Relaxed structures: Au(111) on Mo2C(111) (ζ-Fe2N structure)

The metal film is strained to fit the substrate, and the learned potential PET-MAD placed it. DFT then relaxed the substrate's upper half and the film's two nearest planes, with the rest of the film rigid.

The substrate's slab alone (24 C and 48 Mo atoms), relaxed in r2SCAN+rVV10:
72
Lattice="-3.1715 6.9775 0 -10.868 -6.9775 0 0 0 28.41" pbc="T T F"
Mo -11.291 0.836 5.5
Mo -4.271 0.836 5.5
C -8.293 -1.649 6.086
Mo -8.486 0.463 6.064
Mo -1.466 0.463 6.064
C -9.851 2.102 6.064
C -2.832 2.102 6.064
C -4.445 5.329 6.086
Mo -13.281 -1.49 6.278
Mo -6.261 -1.49 6.278
Mo -10.319 -1.716 6.609
Mo -3.3 -1.716 6.609
C -10.26 -3.76 6.891
Mo -8.18 -3.595 6.91
C -6.412 3.217 6.891
Mo -4.332 3.382 6.91
C -11.796 -0.235 7.039
C -4.777 -0.235 7.039
Mo -8.456 3.144 7.264
Mo -1.437 3.144 7.264
Mo -10.14 -5.774 7.472
Mo -6.292 1.204 7.472
Mo -10.313 0.91 8.03
Mo -3.293 0.91 8.03
Mo -8.18 -0.946 8.271
Mo -4.332 6.031 8.271
Mo -12.301 -1.238 8.809
Mo -5.282 -1.238 8.809
Mo -10.09 -3.168 9.06
Mo -6.242 3.809 9.06
C -10.583 -6.785 9.286
C -12.168 -3.296 9.286
C -5.149 -3.296 9.286
C -6.734 0.193 9.286
Mo -7.227 -3.429 9.51
Mo -3.379 3.549 9.51
Mo -8.13 1.666 9.888
Mo -1.111 1.666 9.888
C -8.68 -2.022 10.085
C -10.227 1.529 10.081
C -3.207 1.529 10.081
C -4.832 4.955 10.085
Mo -9.148 -5.609 10.323
Mo -5.3 1.369 10.323
Mo -10.092 -0.533 10.543
Mo -3.073 -0.533 10.543
Mo -7.218 -0.852 11.07
Mo -3.37 6.125 11.07
Mo -12.102 -2.685 11.32
Mo -5.082 -2.685 11.32
Mo -9.106 -2.999 11.904
Mo -5.258 3.979 11.904
Mo -10.103 2.051 12.103
Mo -3.083 2.051 12.103
C -10.619 -1.545 12.304
C -3.599 -1.545 12.304
Mo -11.063 -5.168 12.451
C -8.977 -5.007 12.481
Mo -7.214 1.809 12.451
C -5.129 1.971 12.481
Mo -12.096 -0.072 12.75
Mo -5.076 -0.072 12.75
Mo -9.135 -0.298 13.08
Mo -2.115 -0.299 13.08
Mo -6.913 -2.247 13.291
C -7.105 -0.141 13.262
C -8.704 3.109 13.29
C -1.684 3.109 13.29
Mo -3.065 4.731 13.291
C -3.257 6.837 13.262
Mo -11.112 -2.607 13.855
Mo -4.092 -2.607 13.855

The strained film alone (52 Au atoms), relaxed in r2SCAN+rVV10:
52
Lattice="-3.1715 6.9775 0 -10.868 -6.9775 0 0 0 28.41" pbc="T T F"
Au -11.03 -4.505 15.889
Au -8.034 -3.968 15.889
Au -10.09 -1.821 15.889
Au -7.094 -1.284 15.889
Au -4.098 -0.748 15.889
Au -1.102 -0.211 15.889
Au -12.145 0.326 15.889
Au -9.149 0.863 15.889
Au -6.154 1.399 15.889
Au -3.158 1.936 15.889
Au -8.209 3.546 15.889
Au -5.213 4.083 15.889
Au -2.218 4.62 15.889
Au -9.405 -4.991 18.215
Au -11.46 -2.845 18.215
Au -8.465 -2.308 18.215
Au -5.469 -1.771 18.215
Au -2.473 -1.234 18.215
Au -13.516 -0.698 18.215
Au -10.52 -0.161 18.215
Au -7.524 0.376 18.215
Au -4.528 0.913 18.215
Au -1.533 1.449 18.215
Au -9.58 2.523 18.215
Au -6.584 3.059 18.215
Au -3.588 3.596 18.215
Au -10.768 -6.026 20.498
Au -9.828 -3.342 20.498
Au -6.832 -2.805 20.498
Au -3.836 -2.269 20.498
Au -11.884 -1.195 20.498
Au -8.888 -0.658 20.498
Au -5.892 -0.122 20.498
Au -2.896 0.415 20.498
Au -10.944 1.489 20.498
Au -7.948 2.025 20.498
Au -4.952 2.562 20.498
Au -1.956 3.099 20.498
Au -4.012 5.246 20.498
Au -11.14 -4.416 22.865
Au -8.144 -3.879 22.865
Au -10.2 -1.732 22.865
Au -7.204 -1.195 22.865
Au -4.208 -0.658 22.865
Au -1.212 -0.122 22.865
Au -12.256 0.415 22.865
Au -9.26 0.952 22.865
Au -6.264 1.488 22.865
Au -3.268 2.025 22.865
Au -8.32 3.635 22.865
Au -5.324 4.172 22.865
Au -2.328 4.709 22.865
